Relaxed structures: Rh(111) on Ta2O5(100) (B-type pentoxide structure)

The metal film is strained to fit the substrate, and the learned potential PET-MAD placed it. DFT then relaxed the substrate's upper half and the film's two nearest planes, with the rest of the film rigid.

The substrate's slab alone (60 O and 24 Ta atoms), relaxed in r2SCAN+rVV10:
84
Lattice="4.8457 5.5122 0 -9.6915 5.5122 0 0 0 30.9459" pbc="T T F"
O 0.147 0.429 5.5
O -4.989 3.185 5.5
O -0.143 3.185 5.5
O -4.699 5.942 5.5
O 0.146 5.942 5.5
O -4.989 8.697 5.5
Ta -1.078 1.677 6.302
O -2.555 2.927 6.341
O 2.29 2.927 6.341
Ta -3.766 4.433 6.303
Ta 1.08 4.433 6.303
O -7.133 5.682 6.339
O -2.287 5.682 6.339
O 2.559 5.682 6.339
Ta -5.924 7.189 6.302
Ta -1.078 7.189 6.302
O -2.555 8.439 6.341
Ta -3.766 9.945 6.303
O -0.487 1.773 8.095
O -4.359 4.529 8.094
O 0.487 4.529 8.094
O -5.333 7.285 8.095
O -0.487 7.285 8.095
O -4.359 10.042 8.094
O -2.145 3.645 9.439
O 2.701 3.645 9.439
O -7.547 6.401 9.439
O -2.701 6.401 9.439
O 2.145 6.401 9.439
O -2.145 9.157 9.439
Ta -1.196 2.117 9.828
Ta -8.495 4.873 9.827
Ta -3.649 4.873 9.827
Ta 1.196 4.873 9.827
Ta -6.042 7.629 9.828
Ta -1.196 7.629 9.828
O -0.35 0.32 10.637
O -4.495 3.076 10.637
O 0.35 3.076 10.637
O -5.196 5.832 10.637
O -0.35 5.832 10.637
O -4.496 8.588 10.637
O -2.073 2.011 11.747
O -7.619 4.767 11.747
O -2.773 4.767 11.747
O 2.073 4.767 11.747
O -6.918 7.523 11.747
O -2.073 7.523 11.747
Ta -3.619 2.971 12.556
Ta 1.227 2.971 12.556
Ta -6.073 5.727 12.556
Ta -1.227 5.727 12.556
Ta 3.619 5.727 12.556
Ta -3.619 8.483 12.556
O 0.277 1.443 12.945
O -5.123 4.199 12.945
O -0.277 4.199 12.945
O -4.568 6.955 12.945
O 0.277 6.955 12.945
O -5.123 9.711 12.945
O -2.909 3.311 14.289
O 1.937 3.311 14.289
O -6.782 6.067 14.289
O -1.936 6.067 14.289
O 2.909 6.067 14.289
O -2.909 8.824 14.289
O -0.132 2.155 16.042
O -4.711 4.912 16.042
O 0.135 4.912 16.042
O -4.978 7.668 16.042
O -0.132 7.668 16.042
O -4.711 10.424 16.042
Ta -3.5 3.406 16.079
Ta 1.345 3.406 16.079
Ta -6.19 6.162 16.079
Ta -1.344 6.162 16.079
Ta 3.502 6.162 16.079
Ta -3.5 8.918 16.079
O -2.566 1.897 16.882
O -7.122 4.653 16.882
O -2.276 4.653 16.882
O 2.569 4.653 16.882
O -7.412 7.409 16.882
O -2.566 7.409 16.882

The strained film alone (52 Rh atoms), relaxed in r2SCAN+rVV10:
52
Lattice="4.8457 5.5122 0 -9.6915 5.5122 0 0 0 30.9459" pbc="T T F"
Rh -0.406 0.878 19.212
Rh -4.507 2.574 19.212
Rh -1.897 2.998 19.212
Rh 0.712 3.422 19.212
Rh 3.321 3.846 19.212
Rh -5.998 4.694 19.212
Rh -3.388 5.118 19.212
Rh -0.779 5.542 19.212
Rh 1.83 5.966 19.212
Rh -7.489 6.814 19.212
Rh -4.879 7.238 19.212
Rh -2.27 7.662 19.212
Rh -3.761 9.782 19.212
Rh -1.834 1.454 21.375
Rh 0.776 1.878 21.375
Rh -3.325 3.574 21.375
Rh -0.715 3.998 21.375
Rh 1.894 4.422 21.375
Rh -7.425 5.27 21.375
Rh -4.816 5.694 21.375
Rh -2.206 6.119 21.375
Rh 0.403 6.543 21.375
Rh -6.307 7.815 21.375
Rh -3.697 8.239 21.375
Rh -1.088 8.663 21.375
Rh -5.188 10.359 21.375
Rh -3.256 2.03 23.533
Rh -0.646 2.454 23.533
Rh 1.963 2.878 23.533
Rh -4.747 4.15 23.533
Rh -2.137 4.574 23.533
Rh 0.472 4.998 23.533
Rh 3.081 5.422 23.533
Rh -8.847 5.846 23.533
Rh -6.238 6.27 23.533
Rh -3.628 6.694 23.533
Rh -1.019 7.118 23.533
Rh -5.119 8.814 23.533
Rh -2.51 9.238 23.533
Rh -0.522 0.899 25.72
Rh -2.013 3.019 25.72
Rh 0.596 3.444 25.72
Rh 3.205 3.867 25.72
Rh -6.113 4.716 25.72
Rh -3.504 5.14 25.72
Rh -0.895 5.564 25.72
Rh 1.714 5.988 25.72
Rh -7.604 6.836 25.72
Rh -4.995 7.26 25.72
Rh -2.386 7.684 25.72
Rh 0.223 8.108 25.72
Rh -3.877 9.804 25.72
